Relaxed surfaces of MgCo2O4 (Fd-3m)

Miller indices refer to the conventional cell with roughly a = 8.1 Å. A slab's termination, or an adsorbate's site, needn't be the most stable one. Unless it was free, the lattice is the bulk crystal's, which may come from another functional.

A (100) slab with NH3 added as an adsorbate (16 Co, 3 H, 8 Mg, 1 N and 32 O atoms, net moment 2 μB), relaxed in r2SCAN+U with the first 15 atoms held:
60
Lattice="8.0881 0 0 0 8.0881 0 0 0 22.4081" pbc="T T F"
O 2.01 0.059 6.836
O 7.95 6.011 6.835
O 3.781 1.828 6.867
O 6.18 4.241 6.869
Co 3.952 0.015 7.036
Mg 8.009 0.01 7.05
Co 1.965 2.003 7.023
O 0.046 2.105 7.036
O 1.827 3.964 7.036
Co 7.995 4.066 7.023
Co 6.008 6.053 7.036
Mg 1.95 6.061 7.05
O 4.05 6.184 7.06
O 5.91 7.973 7.059
Mg 4.981 3.033 7.77
O 1.809 2.138 8.892
O 0.06 3.939 8.893
O 5.874 6.215 8.901
O 4.091 7.943 8.899
Co 5.978 0.025 8.998
O 7.869 0.158 9.043
Co 7.998 2.048 8.981
Co 1.96 4.026 8.98
O 3.87 4.128 9.048
O 2.088 5.91 9.038
Co 3.984 6.045 8.992
O 6.088 1.942 9.055
Mg 2.957 0.986 9.958
Mg 7.025 5.11 9.979
O 6.134 0.162 10.898
O 7.908 1.938 10.875
Co 3.96 4.027 10.943
O 2.055 4.14 10.877
O 3.841 5.914 10.879
Co 8.028 0.019 10.952
O 4.101 2.137 11.041
Co 6.001 2.054 10.955
O 5.86 3.947 11.036
Co 1.948 6.055 10.95
O 1.826 7.956 11.041
O 0.056 6.195 11.102
Mg 0.922 3.048 12.111
Co 2 0.051 12.898
Co 3.945 2.035 12.911
O 5.863 2.111 12.893
O 4.089 3.977 12.882
Co 5.99 4.113 12.908
Mg 3.967 6.068 12.87
O 2.009 6.228 12.873
O 8.083 7.969 12.894
Mg 5.969 8.086 12.866
Co 8.053 6.07 13.029
O 3.906 0.115 13.147
O 2.114 1.873 13.083
O 7.82 4.233 13.089
O 5.896 6.015 13.256
N 0.017 6.002 15.038
H 0.538 5.165 15.273
H 7.137 5.88 15.318
H 0.415 6.806 15.508

A (100) slab with NH3 added as an adsorbate (16 Co, 3 H, 8 Mg, 1 N and 32 O atoms, net moment 4 μB), relaxed in r2SCAN+U with the first 15 atoms held:
60
Lattice="8.0881 0 0 0 8.0881 0 0 0 22.4081" pbc="T T F"
O 2.01 0.059 6.836
O 7.95 6.011 6.835
O 3.781 1.828 6.867
O 6.18 4.241 6.869
Co 3.952 0.015 7.036
Mg 8.009 0.01 7.05
Co 1.965 2.003 7.023
O 0.046 2.105 7.036
O 1.827 3.964 7.036
Co 7.995 4.066 7.023
Co 6.008 6.053 7.036
Mg 1.95 6.061 7.05
O 4.05 6.184 7.06
O 5.91 7.973 7.059
Mg 4.981 3.033 7.77
O 1.807 2.131 8.889
O 0.062 3.942 8.891
O 5.876 6.214 8.894
O 4.088 7.937 8.894
Co 5.975 0.025 8.991
O 7.865 0.166 9.033
Co 7.993 2.052 8.976
Co 1.965 4.02 8.977
O 2.097 5.905 9.038
Co 3.988 6.038 8.996
O 6.084 1.943 9.056
O 3.875 4.121 9.063
Mg 2.954 0.979 9.953
Mg 6.973 5.06 9.979
Co 8.023 0.022 10.928
O 6.132 0.141 10.882
O 7.904 1.936 10.877
O 2.045 4.133 10.871
O 3.828 5.906 10.896
Co 1.931 6.043 10.938
Co 5.991 2.033 10.958
O 4.09 2.125 11.047
Co 3.963 4.015 10.966
O 0.037 6.206 11.041
O 1.826 7.945 11.036
O 5.856 3.916 11.059
Mg 0.945 3.045 12.112
Co 1.951 0.021 12.898
Mg 5.985 0.002 12.868
Co 3.922 1.981 12.909
O 5.843 1.988 12.898
O 4.07 3.978 12.915
Mg 3.987 6.064 12.864
Co 7.975 6.088 12.908
O 1.87 6.199 12.877
O 8.086 7.977 12.862
O 3.871 0.055 13.15
O 2.103 1.845 13.085
Co 6.057 3.975 13.105
O 7.865 4.248 13.107
O 6.071 6.137 13.259
N 5.877 3.88 15.264
H 6.56 3.236 15.643
H 4.957 3.617 15.594
H 6.089 4.814 15.596

A (100) slab with NH3 added as an adsorbate (16 Co, 3 H, 8 Mg, 1 N and 32 O atoms, net moment 2 μB), relaxed in r2SCAN+U with the first 15 atoms held:
60
Lattice="8.0881 0 0 0 8.0881 0 0 0 22.4081" pbc="T T F"
O 2.01 0.059 6.836
O 7.95 6.011 6.835
O 3.781 1.828 6.867
O 6.18 4.241 6.869
Co 3.952 0.015 7.036
Mg 8.009 0.01 7.05
Co 1.965 2.003 7.023
O 0.046 2.105 7.036
O 1.827 3.964 7.036
Co 7.995 4.066 7.023
Co 6.008 6.053 7.036
Mg 1.95 6.061 7.05
O 4.05 6.184 7.06
O 5.91 7.973 7.059
Mg 4.981 3.033 7.77
O 1.806 2.131 8.892
O 0.063 3.942 8.891
O 5.874 6.216 8.895
O 4.082 7.937 8.889
Co 5.971 0.03 8.989
O 7.86 0.169 9.031
Co 7.992 2.053 8.977
Co 1.966 4.019 8.978
O 2.098 5.902 9.035
Co 3.987 6.038 8.996
O 6.084 1.952 9.06
O 3.881 4.121 9.068
Mg 2.952 0.981 9.957
Mg 6.977 5.063 9.976
Co 8.019 0.023 10.926
O 6.125 0.149 10.876
O 7.901 1.936 10.878
O 2.05 4.129 10.875
O 3.826 5.906 10.898
Co 1.928 6.042 10.934
Co 5.991 2.034 10.969
O 4.09 2.129 11.046
Co 3.962 4.018 10.971
O 0.035 6.21 11.024
O 1.821 7.943 11.033
O 5.876 3.929 11.107
Mg 0.922 3.049 12.117
Co 1.933 0.015 12.897
Mg 5.984 0.002 12.867
Co 3.912 1.965 12.91
O 5.82 1.962 12.899
O 4.094 3.964 12.917
Mg 3.977 6.083 12.863
Co 7.949 6.063 12.889
O 1.861 6.185 12.864
O 8.079 7.968 12.859
Co 5.998 4.008 13.038
O 3.85 0.053 13.149
O 2.087 1.843 13.082
O 7.83 4.244 13.104
O 6.041 6.16 13.245
N 6.069 3.923 15.045
H 6.905 3.398 15.272
H 6.186 4.882 15.352
H 5.263 3.51 15.499

A (100) slab (16 Co, 8 Mg and 32 O atoms), relaxed in r2SCAN+U with the first 15 atoms held:
56
Lattice="8.0881 0 0 0 8.0881 0 0 0 22.4081" pbc="T T F"
O 2.01 0.059 6.836
O 7.95 6.011 6.835
O 3.781 1.828 6.867
O 6.18 4.241 6.869
Co 3.952 0.015 7.036
Mg 8.009 0.01 7.05
Co 1.965 2.003 7.023
O 0.046 2.105 7.036
O 1.827 3.964 7.036
Co 7.995 4.066 7.023
Co 6.008 6.053 7.036
Mg 1.95 6.061 7.05
O 4.05 6.184 7.06
O 5.91 7.973 7.059
Mg 4.981 3.033 7.77
O 1.813 2.126 8.848
O 0.059 3.943 8.848
O 5.877 6.214 8.857
O 4.084 7.943 8.857
Co 5.977 0.029 8.981
O 7.867 0.166 9.027
O 6.089 1.946 9.047
Co 7.998 2.05 8.962
Co 1.963 4.018 8.962
O 3.872 4.123 9.046
O 2.093 5.903 9.027
Co 3.984 6.04 8.981
Mg 2.958 0.981 9.954
Mg 7.002 5.087 9.954
Co 8.028 0.029 10.927
O 6.138 0.166 10.88
O 7.916 1.945 10.86
Co 6.008 2.05 10.946
Co 3.953 4.018 10.945
O 2.045 4.123 10.86
O 3.823 5.902 10.88
Co 1.933 6.039 10.927
O 4.105 2.126 11.059
O 5.856 3.942 11.06
O 0.04 6.214 11.051
O 1.832 7.942 11.051
Mg 0.936 3.035 12.137
O 1.866 6.181 12.847
O 0.006 7.975 12.847
Co 1.965 0.014 12.872
Mg 5.997 0.01 12.859
Co 3.952 2.002 12.884
O 5.873 2.105 12.871
O 4.087 3.964 12.871
Co 6.009 4.066 12.885
Mg 3.965 6.059 12.857
Co 7.996 6.054 12.872
O 2.135 1.827 13.037
O 7.825 4.241 13.039
O 3.908 0.056 13.072
O 6.052 6.012 13.073
